Relaxed structures: amorphous Al66Si17Ti17 oxide

A learned potential made each cell by melting and quenching, and DFT then relaxed it at 0 K.

A cell of the glass, with its volume free (Al24O60Si6Ti6), relaxed in r2SCAN+rVV10:
96
Lattice="10.3344 0 0 0 10.3344 0 0 0 10.3344" pbc="T T T"
O 4.134 2.848 0.101
Al 4.288 1.109 0.293
O 6.825 2.865 0.334
O 0.41 5.549 0.387
O 2.079 8.093 0.458
Al 1.457 9.901 0.514
O 10.054 9.377 0.933
Si 9.866 4.345 1.197
Al 1.671 6.563 1.163
Si 6.999 8.787 1.232
O 3.074 5.403 1.256
O 7.161 7.22 1.418
O 5.45 9.223 1.527
Al 6.002 2.915 1.843
O 1.569 0.71 1.912
O 4.97 1.319 1.976
O 0.444 3.351 2.031
O 5.315 4.481 2.057
O 8.705 4.97 2.099
O 7.814 9.706 2.3
Si 3.948 5.062 2.65
Al 9.556 9.367 2.639
Al 8.005 6.446 2.692
Si 5.001 10.183 2.78
O 1.389 6.533 2.867
Al 0.603 1.991 3.066
O 9.521 0.859 3.194
O 9.279 7.574 3.208
O 7.015 2.698 3.283
O 3.641 9.579 3.312
Al 2.08 10.203 3.386
O 3.167 3.977 3.534
O 4.281 6.314 3.668
O 0.759 9.088 3.667
Ti 7.791 0.967 3.898
O 5.992 0.038 4.045
O 6.997 6.423 4.172
Ti 0.54 7.262 4.192
O 1.747 1.282 4.317
O 10.262 2.748 4.844
Al 7.015 3.407 4.961
Al 3.904 3.596 5.046
Ti 5.49 6.413 5.019
O 8.11 9.646 4.966
O 4.336 1.956 5.185
O 0.573 5.52 5.234
O 5.52 4.382 5.26
O 7.672 1.829 5.45
O 2.121 7.535 5.523
O 5.132 8.231 5.614
Al 0.743 1.45 5.724
Al 6.372 9.543 5.663
Al 9.946 4.136 5.808
O 8.187 4.443 5.9
O 9.619 7.503 6.107
O 2.804 4.196 6.313
Ti 1.959 5.915 6.438
O 0.25 10.213 6.41
O 3.253 10.204 6.416
Al 3.472 8.387 6.485
Ti 9.047 9.159 6.491
Si 4.285 1.144 6.56
O 5.73 0.446 6.82
O 3.877 6.495 6.904
O 1.659 1.626 7.21
O 7.301 9.013 7.175
O 0.372 3.816 7.366
Al 7.585 4.909 7.548
O 6.297 6.116 7.487
Al 2.279 3.15 7.691
Al 1.594 10.212 7.744
O 4.042 2.278 7.762
Al 9.841 7.04 7.833
O 1.077 6.249 8.017
O 2.466 8.642 8.023
O 7.087 3.358 8.24
Si 4.83 6.082 8.208
O 8.988 5.611 8.354
O 9.524 8.621 8.389
Ti 6.413 9.909 8.617
O 5.036 8.861 8.745
O 4.738 4.548 8.802
O 8.459 0.94 9.035
Al 5.463 2.863 9.03
Al 0.28 4.7 8.95
O 2.038 4.06 9.196
O 0.765 0.107 9.296
O 5.595 1.062 9.417
Al 8.112 2.556 9.529
O 4.051 6.724 9.482
Al 3.423 8.447 9.55
Al 9.353 9.87 9.667
O 9.483 3.599 10.062
Al 3.483 4.46 10.121
O 7.504 9.214 10.074
O 3.205 10.17 10.262

A cell of the glass, with its volume free (Al24O62Si6Ti7), relaxed in r2SCAN+rVV10:
99
Lattice="10.5284 0 0 0 10.5284 0 0 0 10.5284" pbc="T T T"
Al 9.795 1.742 0.324
O 8.11 8.692 0.446
O 6.166 3.441 0.494
O 0.914 2.482 0.588
O 3.536 7.33 0.666
Si 2.233 1.435 0.77
O 9.927 0.095 0.949
Al 1.039 4.406 0.891
O 8.313 6.072 0.94
O 3.416 2.456 0.953
Al 6.959 1.961 1.058
O 5.4 9.483 1.114
Al 6.31 5.299 1.238
O 0.63 8.494 1.225
O 8.609 2.534 1.378
O 4.517 5.007 1.42
Al 1.961 7.387 1.51
Si 7.814 7.519 1.549
O 6.235 7.112 1.621
Al 4.651 3.27 1.776
Ti 4.62 8.155 1.941
O 1.926 0.45 2.004
O 1.643 5.746 1.98
Al 0.53 9.973 2.216
O 5.866 1.963 2.402
O 10.448 4.251 2.444
Al 8.754 3.826 2.562
O 7.142 4.624 2.723
O 2.673 8.234 2.906
O 8.368 7.924 2.966
O 4.095 3.215 3.561
Al 0.968 5.271 3.573
O 4.931 7.681 3.774
O 10.257 9.511 3.777
Al 5.202 1.876 3.994
O 10.328 1.499 4.162
O 0.216 6.757 4.188
O 7.897 0.197 4.253
O 8.609 3.507 4.286
Al 3.244 7.421 4.329
O 5.206 0.191 4.417
O 2.682 5.697 4.425
Ti 9.29 7.628 4.523
Si 9.516 0.195 4.592
Al 4.109 4.561 4.668
Al 7.219 4.593 4.671
O 5.61 5.42 4.835
O 8.145 6.181 4.921
Al 10.045 2.939 5.088
O 0.749 4.201 5.066
Si 6.574 10.276 5.112
O 6 2.622 5.405
Al 5.622 7.204 5.395
O 6.696 8.724 5.555
O 3.833 7.574 5.989
O 3.526 4.109 6.229
O 9.561 10.371 6.172
Al 1.891 4.79 6.292
O 7.726 4.392 6.51
O 9.043 7.854 6.457
O 6.643 0.42 6.647
O 9.638 2.396 6.713
Si 5.874 1.88 6.89
Ti 8.289 6.129 6.891
O 6.352 6.748 6.966
O 4.349 1.772 7.374
O 1.726 6.218 7.385
O 1.326 0.849 7.534
Ti 7.673 8.86 7.524
Al 3.013 7.467 7.575
Ti 10.032 0.693 7.759
Al 3.436 3.219 7.782
O 1.696 3.709 7.797
O 9.749 5.197 7.813
Ti 8.609 3.417 7.955
O 6.707 2.675 8.061
O 2.631 9.056 8.122
O 8.596 9.916 8.504
O 7.926 7.036 8.6
Al 1.053 5.081 8.738
O 4.141 6.765 8.686
Al 5.909 7.005 8.69
Si 1.872 10.322 8.677
O 6.217 8.789 8.865
O 4.375 4.046 9.009
O 9.434 1.983 9.119
O 0.344 9.936 9.148
Al 6.111 3.934 9.319
O 7.872 4.4 9.309
Ti 9.123 5.989 9.748
O 10.21 7.362 9.742
O 2.536 0.599 9.916
O 5.915 5.752 9.979
O 10.392 4.668 10.109
O 2.205 5.144 10.122
Al 3.937 5.624 10.172
O 7.07 0.779 10.4
Al 9.976 9.038 10.427
Al 6.643 9.676 10.373

A cell of the glass, with its volume free (Al26O65Si7Ti6), relaxed in r2SCAN+rVV10:
104
Lattice="10.4387 0 0 0 10.4387 0 0 0 10.4387" pbc="T T T"
O 5.095 8.68 0.088
Al 2.86 5.329 0.154
Al 6.176 0.781 0.281
Al 3.83 2.452 0.305
O 9.919 2.763 0.3
Si 9.267 8.474 0.36
O 7.86 7.664 0.475
Ti 9.128 0.785 0.829
O 2.194 2.528 0.92
Al 7.531 5.846 0.946
O 7.277 4.04 1
O 5.364 2.185 1.234
O 7.231 10.345 1.417
Si 4.434 8.802 1.534
O 3.035 8.075 1.709
O 9.689 9.301 1.694
O 4.451 10.398 1.847
O 2.832 5.398 1.896
Al 6.113 3.514 2.2
O 9.083 1.539 2.45
O 7.093 6.013 2.672
O 5.597 8.278 2.671
Al 2.488 6.863 2.841
O 4.915 4.589 2.96
Al 6.713 9.751 2.991
O 1.329 0.022 3.064
O 0.744 7.399 3.114
Al 0.267 9.146 3.156
Al 4.291 0.751 3.401
Al 3.219 4.144 3.409
Al 5.456 6.444 3.401
O 3.257 2.201 3.499
O 9.294 4.87 3.479
Ti 9.318 2.848 3.65
O 7.162 3.325 3.671
O 0.609 2.799 3.777
O 6.02 0.827 3.899
Al 0.146 5.942 3.919
O 8.044 9.188 3.9
Al 1.66 1.413 3.978
O 1.749 5.213 3.959
O 3.826 7.049 4.078
Al 7.62 5.098 4.247
O 3.688 9.984 4.529
Al 6.796 2.028 5.025
O 6.195 5.978 4.956
O 10.272 9.121 4.981
O 8.666 1.843 5.121
O 3.329 4.093 5.291
Si 8.664 8.789 5.316
Ti 3.986 8.481 5.437
O 1.352 0.98 5.679
Al 1.784 4.839 5.725
O 0.186 6.036 5.699
O 5.86 8.696 5.719
O 8.287 7.287 5.76
O 8.291 4.529 5.866
O 5.946 3.278 6.045
O 2.152 8.294 6.035
Al 1.154 9.74 6.252
Al 4.29 3.397 6.539
O 0.71 3.641 6.482
Ti 6.519 7.006 6.537
O 8.312 9.705 6.594
Al 8.657 0.98 6.659
O 6.899 1.197 6.725
Al 9.751 4.725 6.901
O 4.479 7.103 6.906
Al 0.826 7.202 6.982
O 3.348 2.043 7.126
O 2.158 5.948 7.108
Al 1.216 2.043 7.209
Al 7.178 3.972 7.239
O 4.407 10.049 7.347
Ti 6.301 9.922 7.472
O 10.07 1.064 7.645
O 0.303 8.788 7.607
O 6.575 5.589 7.717
O 4.262 4.627 7.811
Si 3.595 6.133 7.818
O 1.941 0.147 8.015
Si 3.493 0.716 8.105
O 8.83 3.677 8.089
O 10.196 6.079 8.101
O 6.717 8.132 8.148
O 1.452 2.661 8.847
Al 0.199 10.179 8.774
O 6.54 3.423 8.906
O 6.356 0.057 9.107
Al 5.465 4.783 9.24
O 3.481 6.487 9.37
O 4.026 1.17 9.568
Si 10.346 5.943 9.74
O 9.138 9.662 9.708
Al 6.37 7.785 9.827
Ti 8.253 3.408 9.905
O 1.194 5.121 10.145
O 0.54 0.644 10.339
O 7.791 1.655 10.306
Si 0.995 2.26 10.312
O 4.147 4.119 10.307
O 8.954 5.315 10.325
O 6.121 6.078 10.271
O 0.001 7.447 10.374

A cell of the glass, with its volume free (Al24O60Si6Ti6), relaxed in r2SCAN+rVV10:
96
Lattice="10.3005 0 0 0 10.3005 0 0 0 10.3005" pbc="T T T"
Al 9.093 4.417 0.004
O 3.72 5.854 0.037
Al 2.159 6.878 0.155
O 2.498 8.632 0.342
O 4.66 0.726 0.4
O 0.421 4.358 0.42
Al 3.625 4.056 0.46
Al 4.117 9.396 0.606
O 6.367 6.136 0.683
O 8.118 9.07 0.787
O 7.55 1.488 1.191
O 1.349 0.631 1.368
O 5.09 3.733 1.442
O 7.934 4.252 1.355
Al 6.688 3.002 1.493
O 1.438 6.358 1.666
O 8.882 6.878 1.717
O 0.458 8.758 1.898
O 2.695 3.979 1.954
Al 1.001 4.47 2.038
Al 7.397 5.823 2.081
O 3.834 9.425 2.376
Si 0.556 1.375 2.641
Ti 8.006 8.545 2.636
Al 2.045 9.569 2.586
O 0.307 2.929 2.673
O 9.442 0.614 2.938
Ti 0.409 7.312 2.895
O 6.668 7.407 2.888
Al 4.146 4.198 2.96
O 6.737 9.901 2.963
Al 7.757 1.134 3.073
O 6.642 2.528 3.205
O 4.301 5.846 3.281
Al 5.085 9.623 3.61
O 1.844 0.84 3.668
O 0.444 5.339 3.661
O 7.039 5.282 3.813
O 1.707 8.372 3.95
O 9.137 7.991 4.119
Al 5.566 6.556 4.159
O 4.222 3.058 4.262
O 4.616 0.698 4.602
Al 2.972 1.856 4.683
Al 5.815 2.049 4.697
O 4.993 8.213 4.666
O 7.528 1.011 4.89
Si 0.259 4.315 4.924
O 1.455 3.21 5.019
O 8.996 3.921 5.126
Ti 7.391 4.729 5.549
Al 1.311 9.1 5.523
O 0.107 10.293 5.669
O 5.627 5.714 5.792
Al 8.805 0.497 5.934
Al 9.107 7.814 5.901
O 6.386 2.988 6.11
Al 4.303 8.513 6.245
O 0.554 7.677 6.347
O 2.867 9.54 6.253
O 2.82 1.912 6.439
O 0.645 4.968 6.424
O 8.142 6.439 6.409
O 8.206 9.215 6.643
Al 1.883 3.375 6.839
O 3.461 7.081 6.839
Al 4.499 5.65 7.107
O 3.042 4.681 7.209
Ti 1.722 6.321 7.178
O 5.653 8.835 7.226
O 8.782 1.689 7.261
Al 2.901 0.539 7.47
O 7.431 4.48 7.586
Ti 7.159 2.747 7.844
Si 7.054 9.148 7.874
O 4.467 0.801 8.125
O 0.839 2.655 8.058
Al 7.527 6.165 8.135
O 5.595 6.053 8.498
Si 9.79 2.029 8.555
O 1.768 0.023 8.667
O 7.582 7.874 8.748
O 7.177 0.178 8.777
O 1.54 6.446 8.875
O 8.698 3.057 9.223
O 6.037 2.609 9.278
Si 4.631 1.711 9.425
O 3.497 2.867 9.545
O 8.689 5.902 9.465
O 9.708 0.785 9.648
O 10.226 8.343 9.624
Si 5.208 6.608 10.036
O 5.019 8.186 10.093
Ti 0.898 9.743 10.084
Al 8.759 7.562 10.214
Al 8.046 0.349 10.294

A cell of the glass, with its volume free (Al24O62Si7Ti6), relaxed in r2SCAN+rVV10:
99
Lattice="10.4605 0 0 0 10.4605 0 0 0 10.4605" pbc="T T T"
O 6.297 8.705 0.227
O 9.88 5.71 0.3
Si 2.572 3.182 0.372
Al 0.522 7.053 0.442
Si 6.326 7.068 0.431
O 5.711 0.802 0.677
Si 0.223 9.992 0.751
O 3.912 9.575 0.949
O 8.194 1.658 1.164
O 3.266 4.413 1.216
Si 5.539 9.737 1.163
O 5.082 6.59 1.349
O 7.646 6.756 1.28
Al 3.106 0.796 1.383
Al 9.654 4.385 1.443
O 2.104 6.963 1.402
Al 6.558 2.117 1.515
O 1.886 2.16 1.519
O 5.973 3.695 1.471
O 1.693 10.058 1.574
Al 4.865 4.928 1.834
Al 2.731 8.536 1.819
O 9.603 10.094 1.973
O 0.851 4.383 2.051
O 10.075 7.491 2.11
Al 2.215 5.476 2.494
Si 8.65 6.784 2.542
O 5.882 9.53 2.734
Al 8.75 1.111 2.753
O 4.067 1.081 2.872
O 8.815 5.149 2.86
Al 1.016 2.776 2.959
O 9.659 2.711 3.075
O 6.916 1.483 3.185
O 4.078 5.22 3.43
Al 9.663 8.932 3.397
O 3.388 8.425 3.453
O 8.336 7.815 3.744
Al 5.124 8.506 3.949
O 1.644 6.28 3.984
Ti 5.396 0.928 4.063
O 1.462 1.375 4.116
O 1.927 3.731 4.135
O 9.161 0.157 4.21
O 0.771 8.886 4.247
Al 8.993 3.928 4.323
O 5.809 6.975 4.345
O 7.259 3.832 4.626
Si 4.678 5.941 4.801
Al 2.232 7.786 4.761
O 4.615 2.377 5.061
O 5.115 9.83 5.169
Ti 2.79 2.43 5.255
O 10.099 4.929 5.299
Al 1.475 5.085 5.293
Ti 1.078 10.434 5.307
O 3.543 6.791 5.579
Al 8.602 0.679 5.808
O 9.273 2.5 5.778
O 6.747 1.337 5.923
O 5.128 4.823 5.949
Ti 6.375 3.247 6.002
O 2.285 9.091 6.071
O 7.759 9.68 6.319
O 2.481 1.026 6.355
O 2.526 3.952 6.416
O 10.252 0.141 6.558
O 1.224 6.391 6.636
Al 6.063 10.038 6.688
Al 9.951 5.915 6.798
O 8.721 6.961 7.155
Si 9.089 3.117 7.298
O 7.574 3.685 7.314
Al 3.994 4.388 7.303
O 6.113 8.387 7.527
Al 8.002 8.44 7.576
Ti 2.986 9.958 7.597
O 10.015 4.391 7.836
O 4.861 0.279 7.949
O 4.876 3.048 7.953
Al 2.29 6.775 8.058
O 9.354 1.824 8.246
O 3.828 5.854 8.168
Al 5.004 7.267 8.316
O 3.407 8.218 8.319
Al 10.214 0.066 8.424
O 1.589 10.321 8.52
O 8.88 9.455 8.664
Ti 5.298 1.717 9.139
O 7.006 1.952 9.349
O 1.158 6.304 9.275
O 6.143 6.508 9.41
Al 0.235 4.671 9.514
O 1.705 3.673 9.615
Al 8.812 1.899 10.001
O 10.262 0.721 10.197
O 3.647 1.968 10.405
O 9.577 3.418 10.419
O 0.415 8.679 10.356
